Relaxed point defects in Ca3MgO4 (Cmmm)

Each is one defect in a periodic cell, named by the atoms that it adds and removes. Nearby atoms may have rearranged, and its site needn't be the most stable one. Unless it was free, the lattice is the bulk crystal's, which may come from another functional.

Cr in place of one Mg atom (Ca27CrMg8O36, charge +4), relaxed in r2SCAN:
72
Lattice="0 9.3293 -3.3015 0 0 -9.9046 -9.9036 4.6647 0" pbc="T T T"
Ca -1.649 6.997 -11.559
O -8.295 9.326 -11.564
O -4.905 9.328 -11.557
O -1.748 9.33 -11.553
Ca -8.281 11.647 -11.553
O -3.322 2.273 -9.907
Cr -6.599 4.666 -9.91
Ca -3.212 4.66 -9.909
O -6.6 6.544 -9.908
O -3.321 7.048 -9.906
O -9.877 7.051 -9.909
Mg -9.89 9.323 -9.901
Mg -3.315 9.319 -9.899
Ca -0.084 9.326 -9.869
Ca -6.604 9.442 -9.904
O -9.884 11.618 -9.921
O -6.601 11.815 -9.938
O -7.927 4.663 -8.562
O -5.274 4.664 -8.559
Ca -1.649 2.331 -8.259
O -1.548 4.667 -8.252
Ca -1.645 6.99 -8.258
O -8.325 9.316 -8.277
O -4.884 9.317 -8.28
O -1.762 9.332 -8.257
Ca -8.264 11.66 -8.251
Ca -4.919 2.32 -8.25
Ca -8.272 7.013 -8.244
Ca -4.928 7.015 -8.243
O -3.315 2.29 -6.618
Ca -3.213 4.662 -6.567
O -6.6 6.835 -6.634
O -9.888 7.04 -6.617
O -3.312 7.038 -6.621
Mg -9.891 9.329 -6.607
Ca -6.6 9.328 -6.608
Mg -3.308 9.324 -6.61
Ca -0.083 9.328 -6.649
O -9.886 11.618 -6.593
O -6.6 11.826 -6.579
Mg -6.604 4.667 -6.461
Ca -4.938 2.331 -4.95
Ca -1.648 2.332 -4.956
O -8.15 4.663 -4.957
O -5.05 4.664 -4.96
O -1.534 4.662 -4.957
Ca -8.263 6.995 -4.965
Ca -4.934 6.997 -4.965
Ca -1.65 7.004 -4.956
O -1.746 9.326 -4.963
Ca -8.271 11.639 -4.97
Ca -4.926 11.644 -4.971
O -8.316 9.338 -4.936
O -4.877 9.341 -4.938
Mg -6.596 4.66 -3.469
O -3.312 2.285 -3.297
Ca -3.211 4.662 -3.348
O -6.599 6.838 -3.277
O -9.882 7.033 -3.295
O -3.318 7.035 -3.293
Ca -6.597 9.215 -3.312
Mg -9.885 9.339 -3.315
Mg -3.311 9.329 -3.315
Ca -0.086 9.329 -3.304
O -9.879 11.604 -3.308
O -6.599 12.118 -3.303
Ca -1.647 2.332 -1.655
O -1.55 4.663 -1.661
Ca -8.28 7.006 -1.661
Ca -4.919 7.006 -1.66
O -7.927 4.662 -1.342
O -5.272 4.663 -1.345

Cr in place of one Mg atom (Ca27CrMg8O36, charge +2, atomic moments summing to 1.8 μB), relaxed in r2SCAN:
72
Lattice="0 9.3293 -3.3015 0 0 -9.9046 -9.9036 4.6647 0" pbc="T T T"
Ca -0.032 9.329 -13.194
Ca -1.649 6.996 -11.559
O -8.306 9.322 -11.561
O -4.893 9.333 -11.559
O -1.749 9.328 -11.552
Ca -8.267 11.661 -11.552
O -3.312 2.258 -9.908
Cr -6.601 4.664 -9.907
Ca -3.266 4.661 -9.928
O -6.601 6.617 -9.909
O -9.887 7.068 -9.91
O -3.31 7.067 -9.908
Mg -9.897 9.322 -9.899
Mg -3.303 9.317 -9.908
Ca -0.025 9.327 -9.9
Ca -6.603 9.395 -9.906
O -9.893 11.6 -9.913
O -6.599 11.747 -9.923
O -5.226 4.664 -8.467
O -8.063 4.662 -8.361
Ca -4.938 2.331 -8.26
Ca -1.649 2.331 -8.263
O -1.559 4.666 -8.252
Ca -4.941 7 -8.256
Ca -1.646 6.991 -8.263
O -8.336 9.32 -8.274
O -4.869 9.316 -8.281
O -1.742 9.329 -8.252
Ca -8.253 11.662 -8.251
Ca -8.263 6.998 -8.245
O -3.311 2.285 -6.62
Mg -6.632 4.67 -6.575
Ca -3.253 4.663 -6.583
O -6.597 6.893 -6.619
O -3.308 7.047 -6.62
O -9.897 7.06 -6.61
Mg -9.896 9.324 -6.607
Ca -6.6 9.328 -6.608
Mg -3.304 9.331 -6.608
Ca -0.042 9.327 -6.631
O -9.891 11.609 -6.596
O -6.602 11.762 -6.595
Ca -4.945 2.332 -4.956
Ca -1.649 2.332 -4.957
O -5.047 4.663 -4.971
O -1.554 4.663 -4.961
Ca -8.254 6.995 -4.958
Ca -4.945 6.994 -4.963
Ca -1.65 7 -4.953
O -1.736 9.326 -4.963
Ca -8.26 11.656 -4.96
O -8.153 4.663 -4.943
O -8.329 9.341 -4.934
O -4.866 9.336 -4.942
O -3.303 2.265 -3.303
Mg -6.563 4.658 -3.347
Ca -3.272 4.663 -3.313
O -6.601 6.907 -3.291
O -9.89 7.038 -3.295
O -3.306 7.056 -3.301
Mg -9.894 9.339 -3.306
Ca -6.596 9.259 -3.308
Mg -3.304 9.332 -3.315
O -9.89 11.585 -3.306
O -6.6 12.044 -3.306
Ca -4.936 2.33 -1.668
Ca -1.646 2.332 -1.651
O -1.547 4.664 -1.663
Ca -8.264 6.995 -1.655
Ca -4.932 6.994 -1.662
O -5.14 4.665 -1.553
O -7.969 4.664 -1.436

Cr in place of one Mg atom (Ca27CrMg8O36, atomic moments summing to 3.4 μB), relaxed in r2SCAN:
72
Lattice="0 9.3293 -3.3015 0 0 -9.9046 -9.9036 4.6647 0" pbc="T T T"
Ca -1.648 6.995 -11.56
O -8.33 9.327 -11.564
O -4.87 9.328 -11.556
O -1.754 9.328 -11.565
Ca -8.253 11.668 -11.547
O -3.304 2.26 -9.909
Cr -6.601 4.663 -9.909
Ca -3.31 4.662 -9.908
Mg -0.003 4.663 -9.906
O -6.601 6.802 -9.909
O -0.004 6.914 -9.905
O -9.895 7.066 -9.909
O -3.308 7.066 -9.911
Ca -6.604 9.33 -9.91
Mg -3.306 9.327 -9.906
Ca -0.016 9.328 -9.891
O -6.599 11.709 -9.907
Ca -1.649 2.33 -8.258
O -1.547 4.661 -8.264
Ca -1.654 6.991 -8.258
O -8.341 9.319 -8.265
O -4.865 9.32 -8.268
O -1.767 9.325 -8.26
Ca -8.254 11.658 -8.26
Ca -4.945 2.34 -8.247
O -8.202 4.661 -8.169
O -4.995 4.662 -8.162
Ca -8.255 6.985 -8.247
Ca -4.947 6.985 -8.247
O -3.296 2.249 -6.605
O -0.001 2.417 -6.605
Mg -6.601 4.672 -6.587
Ca -3.279 4.664 -6.588
Mg 0.001 4.664 -6.608
O -6.599 6.927 -6.604
O -0.001 6.91 -6.614
O -3.296 7.082 -6.601
Ca -6.6 9.328 -6.608
Mg -3.297 9.328 -6.608
Ca -0.017 9.328 -6.627
O -6.6 11.728 -6.61
Ca -4.946 2.33 -4.956
Ca -1.648 2.331 -4.956
O -8.151 4.663 -4.956
O -5.049 4.663 -4.956
O -1.53 4.667 -4.954
Ca -8.254 6.996 -4.958
Ca -4.945 6.997 -4.954
Ca -1.641 7.001 -4.957
O -4.859 9.335 -4.95
O -1.749 9.331 -4.95
Ca -8.253 11.671 -4.969
O -8.334 9.335 -4.948
O -3.295 2.245 -3.309
O 0 2.412 -3.309
Mg -6.597 4.657 -3.327
Ca -3.28 4.663 -3.322
O -6.601 6.947 -3.308
O -3.292 7.078 -3.309
Mg -9.894 9.33 -3.309
Ca -6.595 9.327 -3.305
Mg -3.293 9.328 -3.308
O -9.891 11.588 -3.304
O -6.6 11.854 -3.306
O -8.205 4.664 -1.751
Ca -4.945 2.341 -1.666
Ca -1.646 2.332 -1.656
O -4.998 4.665 -1.743
Ca -8.255 6.986 -1.666
Ca -4.946 6.987 -1.668
O -1.542 4.663 -1.649
Ca -9.89 4.664 -0.006

Cr in place of one Mg atom (Ca27CrMg8O36, charge -2, atomic moments summing to 3.6 μB), loosely relaxed in r2SCAN:
72
Lattice="0 9.3293 -3.3015 0 0 -9.9046 -9.9036 4.6647 0" pbc="T T T"
Ca -1.648 6.996 -11.559
O -8.385 9.328 -11.563
O -4.815 9.329 -11.556
O -1.76 9.328 -11.568
Ca -8.24 11.673 -11.567
O -3.299 2.265 -9.909
Cr -6.601 4.659 -9.91
Ca -3.343 4.661 -9.906
Mg -0.003 4.67 -9.92
O -0.006 6.912 -9.906
O -9.899 7.06 -9.909
O -6.6 7.132 -9.91
O -3.304 7.057 -9.91
Mg -3.31 9.336 -9.913
Ca -0.02 9.327 -9.896
Ca -6.604 9.385 -9.912
O -6.598 11.766 -9.904
Ca -4.958 2.344 -8.266
Ca -1.647 2.331 -8.263
O -1.535 4.659 -8.262
Ca -8.237 6.989 -8.266
Ca -4.964 6.987 -8.263
Ca -1.658 6.987 -8.26
O -1.788 9.324 -8.269
Ca -8.257 11.666 -8.259
O -8.371 9.335 -8.245
O -4.834 9.336 -8.246
O -8.224 4.666 -8.126
O -4.967 4.666 -8.104
O -3.291 2.246 -6.606
O -0.005 2.415 -6.608
Mg -6.596 4.659 -6.599
Ca -3.269 4.664 -6.584
O -6.6 6.932 -6.602
O -0.005 6.907 -6.615
O -3.292 7.084 -6.601
Mg -9.887 9.331 -6.613
Ca -6.6 9.327 -6.608
Mg -3.313 9.324 -6.602
Ca -0.027 9.326 -6.631
O -6.6 11.722 -6.612
Ca -4.943 2.339 -4.953
Ca -1.648 2.332 -4.956
O -8.15 4.662 -4.96
O -5.05 4.664 -4.952
Ca -8.257 6.987 -4.96
Ca -4.943 6.99 -4.956
Ca -1.637 7.006 -4.955
O -8.365 9.32 -4.969
O -4.83 9.321 -4.97
O -1.761 9.333 -4.952
Ca -8.237 11.668 -4.953
O -1.509 4.669 -4.946
O -3.291 2.246 -3.305
O -0.004 2.416 -3.308
Mg -6.602 4.667 -3.315
Ca -3.277 4.663 -3.318
O -6.602 6.89 -3.311
O -3.29 7.079 -3.308
Mg -9.89 9.32 -3.303
Ca -6.596 9.271 -3.303
Mg -3.293 9.32 -3.294
O -6.6 11.525 -3.305
O -9.896 11.596 -3.305
O -8.231 4.661 -1.808
O -4.975 4.66 -1.786
Ca -1.648 2.332 -1.651
Ca -4.961 2.338 -1.647
O -1.536 4.665 -1.646
Ca -8.24 6.983 -1.647
Ca -4.96 6.983 -1.648
Ca -9.856 4.664 -0.007

Cr in place of one Mg atom (Ca27CrMg8O36, charge -1, atomic moments summing to 4.1 μB), loosely relaxed in r2SCAN:
72
Lattice="0 9.3293 -3.3015 0 0 -9.9046 -9.9036 4.6647 0" pbc="T T T"
Ca -1.648 6.996 -11.559
O -8.379 9.329 -11.561
O -4.821 9.328 -11.558
O -1.749 9.328 -11.563
Ca -8.239 11.677 -11.571
O -3.299 2.264 -9.911
Ca -9.853 4.664 -9.906
Cr -6.601 4.659 -9.91
Ca -3.346 4.661 -9.912
Mg -0.007 4.668 -9.914
O -0.005 6.904 -9.908
O -9.899 7.061 -9.907
O -6.601 7.126 -9.911
O -3.3 7.061 -9.909
Mg -3.311 9.333 -9.917
Ca -0.019 9.324 -9.891
Ca -6.603 9.376 -9.913
O -6.602 11.766 -9.902
Ca -4.961 2.347 -8.269
Ca -1.647 2.332 -8.265
O -1.551 4.661 -8.267
Ca -8.235 6.989 -8.265
Ca -4.968 6.988 -8.268
Ca -1.654 6.989 -8.261
O -1.771 9.325 -8.26
Ca -8.261 11.671 -8.255
O -8.359 9.338 -8.246
O -4.846 9.339 -8.246
O -8.241 4.668 -8.122
O -4.956 4.668 -8.126
O -3.292 2.242 -6.607
O -0.006 2.416 -6.607
Mg -6.601 4.657 -6.602
Ca -3.279 4.664 -6.589
O -6.599 6.928 -6.598
O -0.006 6.907 -6.608
O -3.29 7.083 -6.607
Mg -9.89 9.326 -6.607
Ca -6.6 9.327 -6.608
Mg -3.31 9.329 -6.608
Ca -0.017 9.327 -6.626
O -6.601 11.726 -6.615
Ca -4.944 2.341 -4.954
Ca -1.648 2.332 -4.956
O -8.159 4.664 -4.956
O -5.04 4.663 -4.957
O -1.525 4.668 -4.954
Ca -8.256 6.986 -4.959
Ca -4.938 6.985 -4.959
Ca -1.642 7.005 -4.954
O -8.353 9.318 -4.968
O -4.84 9.317 -4.97
O -1.744 9.332 -4.947
Ca -8.234 11.668 -4.948
O -3.29 2.244 -3.306
O -0.004 2.419 -3.307
Mg -6.598 4.669 -3.311
Ca -3.277 4.666 -3.324
O -6.598 6.89 -3.313
O -3.291 7.086 -3.307
Mg -9.888 9.322 -3.298
Ca -6.596 9.28 -3.301
Mg -3.289 9.321 -3.3
O -6.599 11.532 -3.304
O -9.9 11.593 -3.306
O -8.243 4.659 -1.788
O -4.959 4.658 -1.791
O -1.548 4.665 -1.652
Ca -4.964 2.337 -1.647
Ca -1.647 2.332 -1.649
Ca -8.238 6.98 -1.645
Ca -4.961 6.979 -1.643

Cr in place of one Mg atom (Ca27CrMg8O36, charge +1, atomic moments summing to 2.7 μB), relaxed in r2SCAN:
72
Lattice="0 9.3293 -3.3015 0 0 -9.9046 -9.9036 4.6647 0" pbc="T T T"
Ca -1.649 6.995 -11.559
O -8.328 9.327 -11.562
O -4.872 9.328 -11.557
O -1.74 9.329 -11.557
Ca -8.252 11.657 -11.558
Ca -4.947 11.658 -11.559
O -3.303 2.255 -9.908
Cr -6.6 4.663 -9.909
Ca -3.285 4.662 -9.91
O -6.6 6.767 -9.909
O -9.896 7.071 -9.909
O -3.304 7.072 -9.908
Mg -9.902 9.323 -9.904
Mg -3.303 9.319 -9.909
Ca -0.012 9.327 -9.901
Ca -6.602 9.35 -9.908
O -9.897 11.599 -9.913
O -6.6 11.731 -9.914
O -5.131 4.661 -8.355
Ca -1.649 2.331 -8.26
O -8.072 4.662 -8.35
O -1.557 4.666 -8.252
Ca -8.252 6.998 -8.255
Ca -4.948 6.997 -8.255
Ca -1.646 6.996 -8.26
O -8.343 9.322 -8.268
O -4.858 9.322 -8.271
O -1.735 9.33 -8.253
Ca -8.25 11.659 -8.257
Ca -4.95 11.659 -8.257
O -3.303 2.272 -6.612
Mg -6.605 4.67 -6.602
Ca -3.287 4.662 -6.6
O -6.6 6.908 -6.612
O -9.898 7.061 -6.611
O -3.301 7.058 -6.612
Mg -9.899 9.325 -6.608
Ca -6.6 9.328 -6.609
Mg -3.302 9.329 -6.607
Ca -0.009 9.327 -6.613
O -9.898 11.597 -6.603
O -6.6 11.748 -6.602
Ca -1.648 2.332 -4.957
O -8.149 4.663 -4.957
O -5.05 4.663 -4.956
O -1.561 4.663 -4.96
Ca -8.25 6.997 -4.957
Ca -4.949 6.997 -4.958
Ca -1.648 6.997 -4.955
O -1.74 9.326 -4.962
Ca -8.253 11.66 -4.959
O -8.34 9.334 -4.945
O -4.859 9.333 -4.947
O -3.301 2.264 -3.303
Mg -6.592 4.657 -3.315
Ca -3.285 4.663 -3.313
O -6.6 6.924 -3.3
O -9.897 7.053 -3.302
O -3.303 7.057 -3.302
Mg -9.895 9.335 -3.307
Ca -6.598 9.306 -3.305
Mg -3.3 9.333 -3.31
Ca -0.011 9.328 -3.308
O -9.897 11.582 -3.305
O -6.6 11.889 -3.306
Ca -4.946 2.329 -1.658
Ca -1.646 2.331 -1.653
O -1.555 4.663 -1.66
Ca -8.254 6.997 -1.656
Ca -4.946 6.998 -1.657
O -8.064 4.665 -1.555
O -5.128 4.665 -1.564

Cr in place of one Mg atom (Ca27CrMg8O36, charge +3, atomic moments summing to 0.9 μB), loosely relaxed in r2SCAN:
72
Lattice="0 9.3293 -3.3015 0 0 -9.9046 -9.9036 4.6647 0" pbc="T T T"
Ca -1.648 6.998 -11.559
O -8.294 9.328 -11.564
O -4.906 9.329 -11.555
O -1.747 9.33 -11.555
Ca -8.279 11.658 -11.547
O -3.318 2.258 -9.909
Cr -6.6 4.664 -9.91
Ca -3.246 4.659 -9.909
O -6.6 6.503 -9.909
O -9.88 7.066 -9.909
O -3.319 7.061 -9.908
Mg -9.891 9.315 -9.9
Mg -3.31 9.31 -9.902
Ca -0.053 9.327 -9.884
Ca -6.604 9.438 -9.902
O -9.887 11.614 -9.919
O -6.598 11.768 -9.936
O -7.987 4.662 -8.466
O -5.215 4.664 -8.464
Ca -1.65 2.332 -8.258
O -1.55 4.668 -8.252
Ca -1.644 6.993 -8.26
O -8.33 9.311 -8.28
O -4.874 9.315 -8.284
O -1.746 9.332 -8.256
Ca -8.252 11.66 -8.253
Ca -4.919 2.33 -8.248
Ca -8.272 7.002 -8.239
Ca -4.927 7.005 -8.24
O -3.314 2.284 -6.617
Ca -3.245 4.659 -6.582
Mg 0.001 4.664 -6.61
O -6.599 6.88 -6.632
O -9.89 7.047 -6.616
O -3.311 7.045 -6.616
Ca -6.6 9.327 -6.608
Mg -3.297 9.323 -6.606
Ca -0.052 9.327 -6.632
O -9.888 11.608 -6.598
O -6.601 11.777 -6.583
Mg -6.603 4.671 -6.543
Ca -1.649 2.334 -4.957
O -8.147 4.662 -4.955
O -5.053 4.665 -4.958
O -1.55 4.665 -4.959
Ca -8.254 6.994 -4.965
Ca -4.949 6.996 -4.962
Ca -1.649 7.004 -4.955
O -1.746 9.329 -4.963
Ca -8.273 11.652 -4.974
Ca -4.945 2.334 -4.949
O -8.326 9.343 -4.932
O -4.871 9.345 -4.936
Mg -6.596 4.655 -3.378
O -3.31 2.276 -3.297
Ca -3.241 4.659 -3.332
O -6.602 6.886 -3.278
O -9.885 7.038 -3.297
O -3.313 7.038 -3.297
Ca -6.595 9.217 -3.312
Mg -9.889 9.341 -3.313
Mg -3.31 9.338 -3.315
Ca -0.051 9.328 -3.306
O -9.88 11.59 -3.306
O -6.6 12.155 -3.304
Ca -4.927 2.326 -1.674
Ca -1.645 2.335 -1.655
O -1.55 4.666 -1.66
Ca -8.28 6.998 -1.666
Ca -4.92 6.999 -1.668
O -7.981 4.664 -1.444
O -5.216 4.666 -1.444

Cr in place of one Mg atom (Ca27CrMg8O36, charge +4), loosely relaxed in HSE06:
72
Lattice="0 9.3293 -3.3015 0 0 -9.9046 -9.9036 4.6647 0" pbc="T T T"
Ca -1.65 6.993 -11.558
O -8.284 9.329 -11.562
O -4.916 9.325 -11.558
O -1.744 9.325 -11.555
Ca -8.283 11.653 -11.555
O -3.322 2.28 -9.907
Cr -6.6 4.662 -9.91
Ca -3.216 4.665 -9.909
O -6.601 6.519 -9.909
O -9.874 7.049 -9.91
O -3.324 7.049 -9.906
Mg -9.891 9.32 -9.898
Mg -3.315 9.323 -9.9
Ca -0.099 9.326 -9.863
Ca -6.602 9.457 -9.904
O -9.884 11.625 -9.922
O -6.603 11.819 -9.938
O -7.913 4.664 -8.579
O -5.288 4.661 -8.579
Ca -4.918 2.321 -8.25
Ca -1.646 2.326 -8.259
O -1.554 4.663 -8.252
Ca -1.65 6.982 -8.261
O -8.318 9.316 -8.279
O -4.89 9.313 -8.28
O -1.767 9.328 -8.255
Ca -8.272 7.012 -8.243
Ca -4.929 7.009 -8.243
Ca -8.268 11.663 -8.249
Ca -0.094 9.329 -6.657
O -3.314 2.303 -6.619
Ca -3.203 4.667 -6.56
O -6.6 6.831 -6.632
O -9.886 7.031 -6.618
O -3.312 7.037 -6.622
Mg -9.893 9.328 -6.609
Ca -6.601 9.327 -6.609
Mg -3.306 9.331 -6.607
O -9.889 11.625 -6.592
O -6.6 11.831 -6.582
Mg -6.6 4.666 -6.445
Ca -4.935 2.33 -4.95
Ca -1.645 2.328 -4.957
O -8.157 4.664 -4.962
O -5.042 4.662 -4.958
O -1.528 4.659 -4.959
Ca -8.265 6.996 -4.965
Ca -4.932 6.993 -4.967
Ca -1.649 7.004 -4.955
O -1.739 9.324 -4.962
Ca -8.273 11.646 -4.971
Ca -4.925 11.643 -4.972
O -8.309 9.343 -4.935
O -4.885 9.34 -4.936
Mg -6.599 4.659 -3.49
Ca -3.196 4.669 -3.354
O -3.311 2.299 -3.296
O -6.598 6.83 -3.278
O -9.882 7.025 -3.294
O -3.318 7.034 -3.293
Ca -6.598 9.195 -3.31
Mg -9.883 9.338 -3.315
Mg -3.31 9.337 -3.317
Ca -0.08 9.329 -3.302
O -9.879 11.608 -3.307
O -6.599 12.136 -3.303
Ca -1.646 2.331 -1.654
O -1.553 4.661 -1.661
Ca -8.28 7.006 -1.662
Ca -4.918 7.002 -1.659
O -7.912 4.664 -1.32
O -5.286 4.661 -1.321

Cr in place of one Mg atom (Ca27CrMg8O36, charge +3, atomic moments summing to 0.9 μB), loosely relaxed in HSE06:
72
Lattice="0 9.3293 -3.3015 0 0 -9.9046 -9.9036 4.6647 0" pbc="T T T"
Ca -1.65 6.993 -11.56
O -8.284 9.328 -11.561
O -4.916 9.327 -11.558
O -1.743 9.326 -11.554
Ca -8.282 11.664 -11.55
O -3.319 2.263 -9.907
Cr -6.599 4.664 -9.91
Ca -3.252 4.665 -9.91
O -6.601 6.473 -9.909
O -9.877 7.066 -9.911
O -3.32 7.064 -9.908
Mg -9.895 9.315 -9.896
Mg -3.312 9.314 -9.899
Ca -0.062 9.329 -9.878
Ca -6.602 9.455 -9.906
O -9.885 11.62 -9.92
O -6.602 11.774 -9.934
O -7.985 4.662 -8.479
O -5.214 4.662 -8.477
Ca -1.646 2.325 -8.262
Ca -1.645 6.986 -8.262
O -8.321 9.311 -8.284
O -4.885 9.311 -8.285
O -1.75 9.328 -8.254
Ca -4.92 2.333 -8.247
O -1.556 4.662 -8.25
Ca -8.273 6.997 -8.238
Ca -4.927 6.998 -8.239
Ca -8.256 11.662 -8.25
O -3.312 2.292 -6.618
Ca -3.24 4.665 -6.576
Mg 0 4.665 -6.611
O -6.6 6.879 -6.629
O -9.889 7.044 -6.617
O -3.31 7.046 -6.619
Ca -6.601 9.329 -6.608
Mg -3.297 9.329 -6.605
Ca -0.056 9.331 -6.64
O -9.891 11.615 -6.595
O -6.601 11.779 -6.586
Mg -6.6 4.671 -6.541
Ca -1.646 2.329 -4.956
O -8.152 4.662 -4.958
O -5.046 4.662 -4.955
O -1.546 4.66 -4.961
Ca -8.255 6.992 -4.965
Ca -4.944 6.99 -4.965
Ca -1.653 7.001 -4.953
O -1.739 9.326 -4.965
Ca -8.273 11.656 -4.975
Ca -4.944 2.332 -4.949
O -8.316 9.343 -4.93
O -4.881 9.343 -4.932
Mg -6.598 4.657 -3.381
O -3.309 2.286 -3.296
Ca -3.233 4.666 -3.338
O -6.599 6.882 -3.281
O -9.884 7.036 -3.295
O -3.316 7.04 -3.295
Ca -6.598 9.201 -3.308
Mg -9.889 9.344 -3.316
Mg -3.306 9.343 -3.318
Ca -0.044 9.33 -3.303
O -9.882 11.594 -3.307
O -6.6 12.183 -3.303
Ca -4.927 2.327 -1.674
Ca -1.645 2.333 -1.651
O -1.554 4.662 -1.661
Ca -8.279 6.992 -1.667
Ca -4.919 6.99 -1.665
O -7.981 4.663 -1.43
O -5.216 4.663 -1.431

Cr in place of one Mg atom (Ca27CrMg8O36, charge +2, atomic moments summing to 1.8 μB), loosely relaxed in HSE06:
72
Lattice="0 9.3293 -3.3015 0 0 -9.9046 -9.9036 4.6647 0" pbc="T T T"
Ca -0.027 9.328 -13.197
Ca -1.649 6.996 -11.559
O -8.302 9.322 -11.56
O -4.898 9.333 -11.558
O -1.745 9.33 -11.552
Ca -8.264 11.663 -11.552
O -3.312 2.255 -9.907
Cr -6.6 4.665 -9.906
Ca -3.271 4.66 -9.928
O -6.6 6.595 -9.909
O -9.887 7.068 -9.909
O -3.312 7.067 -9.909
Mg -9.9 9.322 -9.898
Mg -3.3 9.315 -9.908
Ca -0.026 9.327 -9.898
Ca -6.604 9.403 -9.908
O -9.89 11.602 -9.914
O -6.597 11.752 -9.92
O -5.234 4.663 -8.483
O -8.049 4.662 -8.375
Ca -4.939 2.333 -8.261
Ca -1.65 2.333 -8.263
O -1.563 4.667 -8.252
Ca -4.942 6.998 -8.256
Ca -1.647 6.992 -8.264
O -8.333 9.318 -8.274
O -4.875 9.315 -8.283
O -1.742 9.332 -8.252
Ca -8.253 11.661 -8.251
Ca -8.262 6.994 -8.246
O -3.313 2.286 -6.62
Mg -6.633 4.671 -6.573
Ca -3.251 4.661 -6.579
O -6.598 6.892 -6.618
O -3.309 7.043 -6.62
O -9.896 7.056 -6.611
Mg -9.898 9.323 -6.607
Ca -6.6 9.328 -6.609
Mg -3.303 9.331 -6.609
Ca -0.043 9.327 -6.633
O -9.89 11.612 -6.596
O -6.602 11.765 -6.596
Ca -4.944 2.332 -4.954
Ca -1.649 2.334 -4.957
O -5.047 4.663 -4.969
O -1.553 4.663 -4.961
Ca -8.254 6.995 -4.959
Ca -4.946 6.996 -4.964
Ca -1.647 7.003 -4.951
O -1.734 9.328 -4.963
Ca -8.26 11.658 -4.96
O -8.152 4.663 -4.945
O -8.325 9.343 -4.934
O -4.87 9.339 -4.94
O -3.303 2.266 -3.302
Mg -6.563 4.658 -3.349
Ca -3.27 4.662 -3.316
O -6.602 6.904 -3.293
O -9.888 7.035 -3.295
O -3.308 7.052 -3.302
Mg -9.897 9.339 -3.308
Ca -6.597 9.253 -3.306
Mg -3.303 9.331 -3.315
O -9.888 11.586 -3.304
O -6.601 12.065 -3.306
Ca -4.936 2.334 -1.667
O -1.55 4.664 -1.664
Ca -8.263 6.993 -1.653
Ca -4.933 6.991 -1.663
Ca -1.645 2.332 -1.649
O -5.154 4.663 -1.539
O -7.958 4.663 -1.419

Cr in place of one Mg atom (Ca27CrMg8O36, charge +1, atomic moments summing to 2.7 μB), relaxed in HSE06:
72
Lattice="0 9.3293 -3.3015 0 0 -9.9046 -9.9036 4.6647 0" pbc="T T T"
Ca -1.649 6.996 -11.559
O -8.326 9.328 -11.56
O -4.874 9.329 -11.558
O -1.736 9.329 -11.557
Ca -8.251 11.658 -11.558
O -3.306 2.253 -9.908
Cr -6.6 4.664 -9.908
Ca -3.288 4.662 -9.909
Mg 0.001 4.658 -9.903
O -6.6 6.759 -9.908
O -9.895 7.072 -9.909
O -3.305 7.072 -9.91
Ca -6.601 9.349 -9.91
Mg -3.299 9.321 -9.908
Ca -0.011 9.327 -9.9
O -9.893 11.6 -9.915
O -6.598 11.734 -9.912
O -8.061 4.662 -8.358
O -5.141 4.662 -8.36
Ca -4.948 2.33 -8.258
Ca -1.65 2.332 -8.261
O -1.559 4.667 -8.253
Ca -8.253 6.995 -8.256
Ca -4.946 6.996 -8.255
Ca -1.645 6.998 -8.261
O -8.34 9.321 -8.269
O -4.861 9.321 -8.272
O -1.735 9.332 -8.253
Ca -8.251 11.658 -8.258
Ca -4.947 11.658 -8.256
O -3.305 2.271 -6.614
Mg -6.604 4.67 -6.597
Ca -3.287 4.661 -6.6
O -6.6 6.907 -6.611
O -9.897 7.058 -6.613
O -3.303 7.057 -6.613
Mg -9.9 9.325 -6.608
Ca -6.599 9.328 -6.609
Mg -3.3 9.328 -6.607
Ca -0.008 9.327 -6.612
O -9.895 11.597 -6.603
O -6.6 11.749 -6.603
Ca -1.649 2.333 -4.957
O -8.151 4.663 -4.957
O -5.048 4.663 -4.955
O -1.56 4.662 -4.96
Ca -8.253 6.998 -4.958
Ca -4.948 6.998 -4.958
Ca -1.648 6.996 -4.954
O -1.738 9.327 -4.961
Ca -8.255 11.661 -4.959
O -8.337 9.336 -4.945
O -4.862 9.336 -4.945
O -3.303 2.265 -3.3
Mg -6.595 4.657 -3.319
Ca -3.285 4.662 -3.314
O -6.601 6.923 -3.303
O -9.896 7.052 -3.3
O -3.306 7.055 -3.301
Mg -9.898 9.334 -3.308
Ca -6.6 9.309 -3.304
Mg -3.298 9.331 -3.31
Ca -0.008 9.327 -3.309
O -9.894 11.582 -3.303
O -6.601 11.899 -3.308
Ca -4.946 2.332 -1.658
Ca -1.647 2.332 -1.652
O -1.559 4.663 -1.658
Ca -8.254 6.996 -1.656
Ca -4.947 6.996 -1.657
O -8.056 4.664 -1.55
O -5.141 4.664 -1.556
